Relaxed surfaces of Mg2CdSe3 (Cmc21)

Miller indices refer to the conventional cell with roughly a = 12.8 Å, b = 7.4 Å, c = 6.9 Å. A slab's termination, or an adsorbate's site, needn't be the most stable one. Unless it was free, the lattice is the bulk crystal's, which may come from another functional.

A (100) slab (4 Cd, 8 Mg and 12 Se atoms), relaxed in r2SCAN with the first 8 atoms held:
24
Lattice="6.9118 0 0 0 7.3706 0 0 0 25.0071" pbc="T T F"
Mg 0 1.222 11.432
Se 2.578 1.195 11.392
Mg 3.456 6.148 11.432
Se 6.034 6.176 11.392
Cd 3.455 2.437 13.575
Se 6.119 2.397 13.575
Cd 6.911 4.933 13.575
Se 2.663 4.973 13.575
Se 2.741 1.422 7.052
Se 6.197 5.949 7.052
Cd 0.326 0.837 7.68
Cd 3.782 6.534 7.68
Mg 3.436 2.463 9.277
Mg 6.892 4.907 9.277
Se 6.034 2.471 9.369
Se 2.578 4.9 9.369
Se 2.563 1.211 15.758
Mg 6.871 1.23 15.779
Mg 3.416 6.141 15.779
Se 6.019 6.16 15.758
Mg 3.707 2.819 17.364
Mg 0.251 4.552 17.364
Se 6.092 2.374 17.906
Se 2.636 4.996 17.906

A (110) slab (4 Cd, 8 Mg and 12 Se atoms), relaxed in r2SCAN:
24
Lattice="6.9118 0 0 0 7.3726 0 0 0 25.0246" pbc="T T F"
Se 2.592 0.434 7.054
Se 6.141 3.173 7.084
Mg 0.237 0.968 7.667
Cd 3.713 2.644 7.714
Mg 6.843 4.319 9.239
Mg 3.382 6.721 9.213
Se 5.981 6.757 9.283
Se 2.524 4.298 9.399
Se 2.6 0.635 11.344
Se 5.969 3.148 11.396
Cd 6.839 0.627 11.492
Mg 3.385 3.091 11.506
Mg 6.841 4.29 13.518
Cd 3.383 6.754 13.533
Se 2.513 4.232 13.629
Se 6.056 6.745 13.681
Se 5.98 3.083 15.626
Se 2.526 0.623 15.741
Mg 6.838 0.659 15.811
Mg 3.387 3.062 15.786
Cd 0.257 4.737 17.311
Mg 3.693 6.413 17.358
Se 2.685 4.207 17.941
Se 6.047 6.947 17.971

A (100) slab (4 Cd, 8 Mg and 12 Se atoms), relaxed in r2SCAN:
24
Lattice="6.9118 0 0 0 7.3706 0 0 0 25.1324" pbc="T T F"
Se 6.051 2.378 7.034
Se 2.595 4.992 7.034
Mg 3.689 2.843 7.68
Mg 0.233 4.527 7.68
Cd 6.83 1.247 9.264
Cd 3.374 6.123 9.264
Se 2.609 1.307 9.394
Se 6.065 6.063 9.394
Se 5.98 2.479 11.507
Se 2.525 4.891 11.507
Mg 3.395 2.462 11.567
Mg 6.851 4.909 11.567
Se 2.525 1.206 13.626
Mg 6.851 1.224 13.566
Mg 3.395 6.147 13.566
Se 5.98 6.165 13.626
Se 6.065 2.378 15.738
Se 2.609 4.993 15.738
Cd 3.374 2.438 15.869
Cd 6.83 4.932 15.869
Mg 0.233 0.842 17.452
Mg 3.689 6.529 17.452
Se 2.595 1.307 18.099
Se 6.051 6.064 18.099

A (310) slab (6 Cd, 12 Mg and 18 Se atoms), relaxed in r2SCAN:
36
Lattice="6.9118 0 0 0 12.7675 0 0 0 23.0429" pbc="T T F"
Se 2.632 3.137 6.993
Se 2.73 7.511 6.966
Se 2.633 11.703 7.087
Mg 0.312 3.182 7.791
Cd 0.363 7.473 7.835
Mg 0.296 11.72 7.818
Mg 3.353 1.059 8.279
Cd 3.319 5.312 8.273
Mg 3.355 9.597 8.305
Se 5.976 1.075 8.45
Se 6.035 5.284 8.55
Se 5.968 9.633 8.549
Se 2.567 1.119 10.79
Se 2.478 9.517 10.784
Se 2.486 5.324 10.875
Cd 6.811 1.092 11.021
Mg 6.816 5.333 11.023
Mg 6.81 9.561 11.007
Mg 3.354 3.216 12.036
Mg 3.36 7.444 12.02
Cd 3.356 11.684 12.022
Se 5.942 7.453 12.168
Se 5.934 3.26 12.259
Se 6.023 11.658 12.253
Se 2.513 3.144 14.494
Se 2.579 7.493 14.493
Se 2.52 11.701 14.593
Mg 6.811 3.18 14.738
Cd 6.775 7.465 14.77
Mg 6.809 11.718 14.764
Mg 3.752 1.057 15.224
Cd 3.819 5.304 15.208
Mg 3.768 9.594 15.252
Se 6.089 1.074 15.956
Se 6.088 9.64 16.05
Se 6.186 5.266 16.077

A (010) slab (6 Cd, 12 Mg and 18 Se atoms), relaxed in r2SCAN:
36
Lattice="6.9118 0 0 0 12.771 0 0 0 23.0465" pbc="T T F"
Se 6.086 2.201 6.994
Se 6.086 10.57 6.994
Se 6.194 6.385 7.057
Mg 3.767 2.136 7.795
Mg 3.767 10.635 7.795
Cd 3.816 6.385 7.883
Cd 6.761 0 8.239
Mg 6.815 4.256 8.309
Mg 6.815 8.515 8.309
Se 2.581 0 8.451
Se 2.517 4.209 8.554
Se 2.517 8.562 8.554
Se 5.933 4.207 10.786
Se 5.933 8.564 10.786
Se 6.027 0 10.873
Cd 3.36 0 11.032
Mg 3.353 4.243 11.015
Mg 3.353 8.528 11.015
Mg 6.809 2.142 12.031
Cd 6.815 6.385 12.015
Mg 6.809 10.629 12.031
Se 2.572 6.385 12.173
Se 2.477 2.178 12.26
Se 2.477 10.593 12.26
Se 5.972 2.176 14.492
Se 5.972 10.595 14.492
Se 6.037 6.385 14.595
Mg 3.359 2.13 14.738
Mg 3.359 10.641 14.738
Cd 3.305 6.385 14.807
Cd 0.36 0 15.164
Mg 0.311 4.249 15.252
Mg 0.311 8.522 15.252
Se 2.738 0 15.989
Se 2.63 4.185 16.053
Se 2.63 8.586 16.053
